Relaxed surfaces of IrPd4Li3In4Cd4 (P-43m)

Miller indices refer to the conventional cell with roughly a = 6.5 Å. A slab's termination, or an adsorbate's site, needn't be the most stable one. Unless it was free, the lattice is the bulk crystal's, which may come from another functional.

A (110) slab (12 Cd, 12 In, 3 Ir, 9 Li and 12 Pd atoms), relaxed in r2SCAN+rVV10 with the first 16 atoms held:
48
Lattice="6.4619 0 0 0 9.1385 0 0 0 25.8055" pbc="T T F"
Pd 0 0 11.759
Pd 3.231 0 11.759
Cd 1.614 2.287 11.759
In 4.847 2.286 11.759
Ir 0 4.569 11.759
Li 3.231 4.569 11.759
Cd 1.614 6.852 11.759
In 4.847 6.853 11.759
In 1.615 0 14.045
Cd 4.848 0 14.046
Li 0 2.285 14.044
Pd 3.231 2.285 14.044
In 1.615 4.569 14.043
Cd 4.848 4.569 14.042
Li 0 6.854 14.044
Pd 3.231 6.854 14.044
Li 3.199 0 6.782
Cd 1.59 2.307 7.04
In 4.907 2.28 7.026
Cd 1.59 6.831 7.04
In 4.907 6.858 7.026
Pd 6.433 4.569 7.326
Ir 6.439 0 7.435
Pd 3.295 4.569 7.365
Li 0 2.237 9.417
Pd 3.227 2.315 9.428
Pd 3.227 6.824 9.428
Li 0 6.902 9.417
In 1.683 0 9.467
Cd 4.767 0 9.494
In 1.6 4.569 9.492
Cd 4.87 4.569 9.543
Ir 0.001 0 16.235
Pd 3.229 4.569 16.215
Li 3.253 0 16.338
Cd 1.583 2.28 16.352
In 4.893 2.29 16.394
Pd 0.014 4.569 16.35
In 4.893 6.848 16.394
Cd 1.583 6.859 16.352
Pd 3.218 2.245 18.51
Pd 3.218 6.893 18.51
In 1.631 0 18.616
Cd 4.843 0 18.63
In 1.744 4.569 18.631
Cd 4.794 4.569 18.635
Li 0.02 2.305 19.076
Li 0.02 6.833 19.076

A (111) slab (12 Cd, 12 In, 3 Ir, 9 Li and 12 Pd atoms), relaxed in r2SCAN+rVV10 with the first 16 atoms held:
48
Lattice="9.1385 0 0 4.5693 7.9142 0 0 0 24.6425" pbc="T T F"
Li 2.285 1.319 10.921
Li 6.854 1.319 10.921
Li 4.569 5.276 10.921
Pd 9.139 5.276 10.921
In 4.569 2.638 11.852
In 9.139 2.636 11.854
In 6.853 6.596 11.854
In 11.425 6.596 11.854
Ir 0 0 12.786
Pd 4.569 0 12.786
Pd 2.285 3.957 12.786
Pd 6.854 3.957 12.786
Cd 2.282 1.318 13.718
Cd 6.856 1.318 13.718
Cd 4.569 5.279 13.718
Cd 9.139 5.276 13.722
Li 4.569 0 7.124
Li 2.284 3.957 7.124
Li 6.854 3.957 7.124
Pd 0 0 7.538
In 2.293 1.324 8.098
In 6.846 1.324 8.098
In 4.569 5.267 8.098
In 9.139 5.276 8.183
Ir 4.569 2.638 9.004
Pd 9.139 2.624 8.978
Pd 6.841 6.602 8.978
Pd 11.436 6.602 8.978
Cd 6.857 3.959 9.978
Cd 11.42 3.959 9.978
Cd 9.139 7.91 9.978
Cd 0 0 10.12
Pd 4.569 2.638 14.641
Li 9.139 2.607 14.649
Li 6.827 6.611 14.649
Li 11.45 6.611 14.649
In 4.569 0.005 15.693
In 2.289 3.955 15.693
In 6.849 3.955 15.693
In 0 0 15.774
Pd 2.282 1.318 16.448
Pd 6.856 1.318 16.448
Pd 4.569 5.279 16.448
Ir 9.139 5.276 16.363
Cd 4.569 2.638 17.441
Cd 9.139 2.714 17.403
Cd 6.919 6.557 17.403
Cd 11.358 6.557 17.403

A (221) slab (20 Cd, 20 In, 5 Ir, 15 Li and 20 Pd atoms), relaxed in r2SCAN+rVV10 with the first 32 atoms held:
80
Lattice="9.1385 0 0 4.5693 13.7078 0 0 0 25.688" pbc="T T F"
Li 0 0 10.959
Pd 4.569 0 10.959
Pd 2.285 6.854 10.959
Pd 6.854 6.854 10.959
In 2.283 1.524 11.498
In 6.855 1.524 11.498
Cd 4.569 8.379 11.496
Cd 9.139 8.378 11.5
Pd 4.569 3.046 12.036
Ir 9.139 3.046 12.036
Li 6.854 9.9 12.036
Li 11.423 9.9 12.036
Cd 2.282 4.568 12.574
Cd 6.856 4.568 12.574
In 4.569 11.423 12.573
In 9.139 11.422 12.576
Pd 4.569 6.092 13.113
Li 9.139 6.092 13.113
Pd 6.854 12.946 13.113
Pd 11.423 12.946 13.113
Cd 9.139 0.764 13.65
Cd 4.569 0.762 13.654
In 6.855 7.616 13.652
In 11.422 7.616 13.652
Li 2.285 2.285 14.19
Li 6.854 2.285 14.19
Pd 4.569 9.139 14.19
Ir 9.139 9.139 14.19
In 4.569 3.806 14.73
In 9.139 3.807 14.727
Cd 6.856 10.66 14.728
Cd 11.421 10.66 14.728
In 2.406 3.207 7.287
In 6.733 3.207 7.287
Pd 9.139 4.587 7.893
Ir 4.569 4.629 8.048
Cd 2.247 6.22 8.12
Cd 6.891 6.22 8.12
In 4.569 12.806 8.345
In 9.139 12.943 8.281
Li 4.569 7.724 8.424
Pd 2.256 0.775 8.853
Pd 6.883 0.775 8.853
Pd 9.139 7.664 8.942
Cd 9.139 2.252 9.229
In 6.86 9.258 9.164
In 11.417 9.258 9.164
Cd 4.569 2.229 9.309
Li 2.294 3.868 9.942
Li 6.844 3.868 9.942
Ir 4.569 10.593 9.941
Pd 9.139 10.629 9.906
Cd 6.858 12.142 10.349
Cd 11.419 12.142 10.349
In 4.569 5.415 10.511
In 9.139 5.351 10.458
Pd 4.569 12.221 15.162
Li 9.139 12.175 15.194
Pd 2.294 5.355 15.293
Pd 6.845 5.355 15.293
In 2.282 0.03 15.812
In 6.856 0.03 15.812
Cd 4.569 6.868 15.832
Cd 9.139 6.883 15.882
Ir 4.569 1.565 16.33
Pd 9.139 1.526 16.393
Li 6.85 8.231 16.77
Li 11.427 8.231 16.77
Cd 2.292 3.081 16.919
Cd 6.847 3.081 16.919
In 9.139 9.947 16.916
In 4.569 9.994 16.919
Pd 9.139 4.498 17.166
Pd 6.869 11.455 17.296
Pd 11.408 11.455 17.296
Li 4.569 4.575 17.515
Cd 9.139 12.907 17.836
Cd 4.569 12.906 17.947
Li 2.377 0.843 18.537
Li 6.761 0.843 18.537

A (100) slab (8 Cd, 8 In, 2 Ir, 6 Li and 8 Pd atoms), relaxed in r2SCAN+rVV10 with the first 12 atoms held:
32
Lattice="6.4619 0 0 0 6.4619 0 0 0 27.3045" pbc="T T F"
Li 0 0 12.035
Pd 3.231 0 12.035
Pd 0 3.231 12.035
Pd 3.231 3.231 12.035
Cd 1.614 1.614 13.653
In 4.847 1.615 13.652
In 1.615 4.847 13.652
Cd 4.848 4.848 13.653
Ir 0 0 15.266
Li 3.231 0 15.266
Li 0 3.231 15.266
Pd 3.231 3.231 15.266
Cd 1.575 1.559 7.419
In 1.094 4.588 7.487
Li 5.187 2.106 7.569
Li 4.369 5.524 7.63
Pd 3.15 3.294 8.786
Ir 0.017 0.006 8.954
Cd 4.774 1.616 10.313
In 4.855 4.793 10.325
In 1.616 1.626 10.432
Cd 1.65 4.876 10.46
Cd 4.878 1.599 16.831
Cd 1.557 4.892 16.945
In 4.903 4.88 16.868
In 1.527 1.53 17.026
Pd 3.228 3.235 18.346
Pd 3.278 6.454 18.426
Pd 6.456 3.23 18.476
In 4.867 1.594 19.927
Li 1.641 4.771 19.948
Cd 4.907 4.898 19.964

A (110) slab (24 Cd, 24 In, 6 Ir, 18 Li and 24 Pd atoms), relaxed in r2SCAN+rVV10:
96
Lattice="9.1385 0 0 0 12.9238 0 0 0 28.0925" pbc="T T F"
Li 2.342 0.03 7.167
Li 6.796 0.03 7.167
Cd 0 8.084 7.295
In 0 11.212 7.27
In 4.569 11.244 7.28
Cd 4.569 7.996 7.39
Pd 2.317 9.733 7.424
Pd 6.821 9.733 7.424
Li 4.569 3.237 8.783
Cd 2.293 4.838 9.287
Cd 6.845 4.838 9.287
Pd 0 0.122 9.377
Ir 4.569 0.116 9.417
In 2.274 1.704 9.417
In 6.865 1.704 9.417
In 2.278 7.946 9.435
In 6.86 7.946 9.435
Pd 0 6.397 9.571
Pd 0 9.634 9.626
Li 4.569 9.632 9.564
Cd 2.276 11.397 9.552
Cd 6.862 11.397 9.552
Pd 0 3.28 9.66
Ir 4.569 6.415 9.664
Cd 4.569 1.677 11.699
In 4.569 4.746 11.745
Li 2.326 6.405 11.721
Li 6.813 6.405 11.721
Pd 2.265 9.664 11.72
Pd 6.873 9.664 11.72
In 4.569 11.345 11.708
In 0 11.377 11.715
Li 2.313 0.072 11.763
Li 6.825 0.072 11.763
Cd 0 1.584 11.791
Pd 2.246 3.232 11.792
Pd 6.892 3.232 11.792
In 0 4.85 11.832
Cd 0 8.022 11.819
Cd 4.569 8.083 11.819
Pd 4.569 0.003 14.002
Pd 4.569 3.237 14.04
In 2.282 8.071 14.026
In 6.857 8.071 14.026
Li 0 9.716 13.988
Cd 2.296 11.311 14.002
Cd 6.843 11.311 14.002
Ir 0 12.897 14.024
In 2.282 1.609 14.067
In 6.857 1.609 14.067
Li 0 3.254 14.105
Cd 2.296 4.849 14.09
Cd 6.843 4.849 14.09
Ir 0 6.435 14.069
Pd 4.569 6.465 14.091
Pd 4.569 9.699 14.053
Cd 0 1.56 16.273
Cd 4.569 1.621 16.273
Li 2.313 6.534 16.329
Li 6.825 6.534 16.329
Cd 0 8.046 16.301
Pd 2.246 9.694 16.301
Pd 6.892 9.694 16.301
In 4.569 11.208 16.348
In 0 11.312 16.26
Pd 2.265 3.202 16.372
Pd 6.873 3.202 16.372
In 0 4.915 16.378
In 4.569 4.883 16.384
Cd 4.569 8.139 16.394
Li 2.326 12.867 16.372
Li 6.813 12.867 16.372
Pd 0 9.742 18.432
Ir 4.569 12.877 18.428
Pd 0 3.173 18.467
Li 4.569 3.17 18.528
Cd 2.276 4.935 18.541
Cd 6.862 4.935 18.541
Pd 0 12.859 18.522
In 2.278 1.484 18.658
In 6.86 1.484 18.658
Pd 0 6.584 18.716
Ir 4.569 6.578 18.676
In 2.274 8.166 18.675
In 6.865 8.166 18.675
Cd 2.293 11.3 18.805
Cd 6.845 11.3 18.805
Li 4.569 9.699 19.31
Cd 4.569 1.534 20.702
Pd 2.317 3.272 20.668
Pd 6.821 3.272 20.668
Cd 0 1.623 20.798
In 0 4.75 20.823
In 4.569 4.782 20.812
Li 2.342 6.492 20.925
Li 6.796 6.492 20.925

A (110) slab (8 Cd, 8 In, 2 Ir, 6 Li and 8 Pd atoms), relaxed in RPBE with the first 16 atoms held:
32
Lattice="6.6322 0 0 0 9.3794 0 0 0 21.4253" pbc="T T F"
In 5.072 2.343 5.74
In 5.072 7.036 5.74
Li 3.333 0 5.787
Cd 1.642 2.347 5.768
Cd 1.642 7.032 5.768
Ir 6.621 0 6.149
Pd 3.381 4.69 6.074
Pd 6.624 4.69 6.069
In 1.656 0 8.282
Cd 4.982 0 8.274
Li 0 2.345 8.285
Pd 3.316 2.345 8.285
In 1.656 4.69 8.287
Cd 4.982 4.69 8.296
Li 0 7.035 8.285
Pd 3.316 7.035 8.285
Pd 3.305 0 10.47
Ir 0.001 4.69 10.545
Cd 1.631 2.358 10.641
Li 3.339 4.69 10.603
Cd 1.631 7.021 10.641
Pd 0.016 0 10.716
In 5.007 2.334 10.671
In 5.007 7.045 10.671
Pd 3.31 2.383 12.866
Pd 3.31 6.997 12.866
In 1.817 0 13.034
In 1.725 4.69 12.991
Cd 4.96 4.69 12.985
Cd 4.924 0 13.052
Li 0.054 2.342 13.165
Li 0.054 7.038 13.165

A (110) slab with C added as an adsorbate (1 C, 8 Cd, 8 In, 2 Ir, 6 Li and 8 Pd atoms), relaxed in RPBE with the first 16 atoms held:
33
Lattice="6.6322 0 0 0 9.3794 0 0 0 21.4253" pbc="T T F"
Li 0.041 2.375 5.843
Li 0.041 7.005 5.843
In 1.765 0 5.853
Cd 4.97 0 5.859
In 1.743 4.69 5.903
Cd 4.927 4.69 5.926
Pd 3.308 2.359 6.066
Pd 3.308 7.021 6.066
Pd 0 0 8.296
Pd 3.316 0 8.296
In 4.976 2.347 8.296
Cd 1.65 2.356 8.296
Ir 0 4.69 8.296
Li 3.316 4.69 8.296
Cd 1.65 7.024 8.296
In 4.976 7.032 8.296
In 1.693 0 10.622
Pd 3.31 2.395 10.642
In 1.648 4.69 10.594
Cd 5.023 4.69 10.561
Pd 3.31 6.985 10.642
Cd 4.848 0 10.653
Li 0.021 2.279 10.755
Li 0.021 7.101 10.755
Pd 0.029 4.69 12.817
Pd 3.401 4.69 12.812
Ir 6.553 0 12.9
In 5.045 2.411 13.146
In 5.045 6.968 13.146
Cd 1.756 2.44 13.229
Cd 1.756 6.939 13.229
C 1.491 0 13.77
Li 3.623 0 13.923

A (110) slab with C added as an adsorbate (1 C, 8 Cd, 8 In, 2 Ir, 6 Li and 8 Pd atoms), relaxed in RPBE with the first 16 atoms held:
33
Lattice="6.6322 0 0 0 9.3794 0 0 0 21.4253" pbc="T T F"
Li 0.041 2.375 5.843
Li 0.041 7.005 5.843
In 1.765 0 5.853
Cd 4.97 0 5.859
In 1.743 4.69 5.903
Cd 4.927 4.69 5.926
Pd 3.308 2.359 6.066
Pd 3.308 7.021 6.066
Pd 0 0 8.296
Pd 3.316 0 8.296
In 4.976 2.347 8.296
Cd 1.65 2.356 8.296
Ir 0 4.69 8.296
Li 3.316 4.69 8.296
Cd 1.65 7.024 8.296
In 4.976 7.032 8.296
Cd 4.969 4.69 10.55
In 1.782 0 10.616
Cd 4.913 0 10.633
Pd 3.292 2.415 10.647
In 1.565 4.69 10.597
Pd 3.292 6.964 10.647
Li 6.597 2.247 10.777
Li 6.597 7.132 10.777
Ir 0.047 0 12.827
Pd 3.238 4.69 12.795
Pd 6.506 4.69 12.843
Cd 1.533 2.409 13.186
In 4.832 2.414 13.203
Cd 1.533 6.97 13.186
In 4.832 6.965 13.203
C 5.063 0 13.678
Li 2.936 0 13.841

A (110) slab with C added as an adsorbate (1 C, 8 Cd, 8 In, 2 Ir, 6 Li and 8 Pd atoms), relaxed in RPBE with the first 16 atoms held:
33
Lattice="6.6322 0 0 0 9.3794 0 0 0 21.4253" pbc="T T F"
Li 0.041 2.375 5.843
Li 0.041 7.005 5.843
In 1.765 0 5.853
Cd 4.97 0 5.859
In 1.743 4.69 5.903
Cd 4.927 4.69 5.926
Pd 3.308 2.359 6.066
Pd 3.308 7.021 6.066
Pd 0 0 8.296
Pd 3.316 0 8.296
In 4.976 2.347 8.296
Cd 1.65 2.356 8.296
Ir 0 4.69 8.296
Li 3.316 4.69 8.296
Cd 1.65 7.024 8.296
In 4.976 7.032 8.296
In 1.618 4.552 10.53
Cd 4.992 4.665 10.609
Pd 3.248 6.937 10.6
Cd 4.929 9.268 10.568
In 1.705 0.045 10.659
Pd 3.334 2.331 10.664
Li 0.107 6.974 10.663
Li 6.218 2.251 11.328
Pd 0.143 4.94 12.802
Pd 3.216 4.868 12.798
Ir 6.564 9.278 12.8
In 4.959 7.045 13.045
Li 3.952 0.577 13.205
Cd 1.685 2.535 13.248
Cd 1.786 7.247 13.219
C 6.065 1.364 13.716
In 4.968 3.345 14.142

A (110) slab (8 Cd, 8 In, 2 Ir, 6 Li and 8 Pd atoms), relaxed in RPBE with the first 16 atoms held:
32
Lattice="6.6322 0 0 0 9.3794 0 0 0 21.4253" pbc="T T F"
Li 0.041 2.375 5.843
Li 0.041 7.005 5.843
In 1.765 0 5.853
Cd 4.97 0 5.859
In 1.743 4.69 5.903
Cd 4.927 4.69 5.926
Pd 3.308 2.359 6.066
Pd 3.308 7.021 6.066
Pd 0 0 8.296
Pd 3.316 0 8.296
In 4.976 2.347 8.296
Cd 1.65 2.356 8.296
Ir 0 4.69 8.296
Li 3.316 4.69 8.296
Cd 1.65 7.024 8.296
In 4.976 7.032 8.296
In 1.683 0 10.599
Cd 4.912 0 10.598
In 1.648 4.69 10.607
Cd 4.989 4.69 10.551
Li 0 2.304 10.69
Pd 3.302 2.368 10.672
Pd 3.302 7.011 10.672
Li 0 7.075 10.69
Ir 6.606 0 12.714
Pd 3.394 4.69 12.802
Pd 6.6 4.69 12.819
Li 3.301 0 13.118
In 5.063 2.336 13.167
Cd 1.623 2.359 13.163
Cd 1.623 7.02 13.163
In 5.063 7.043 13.167
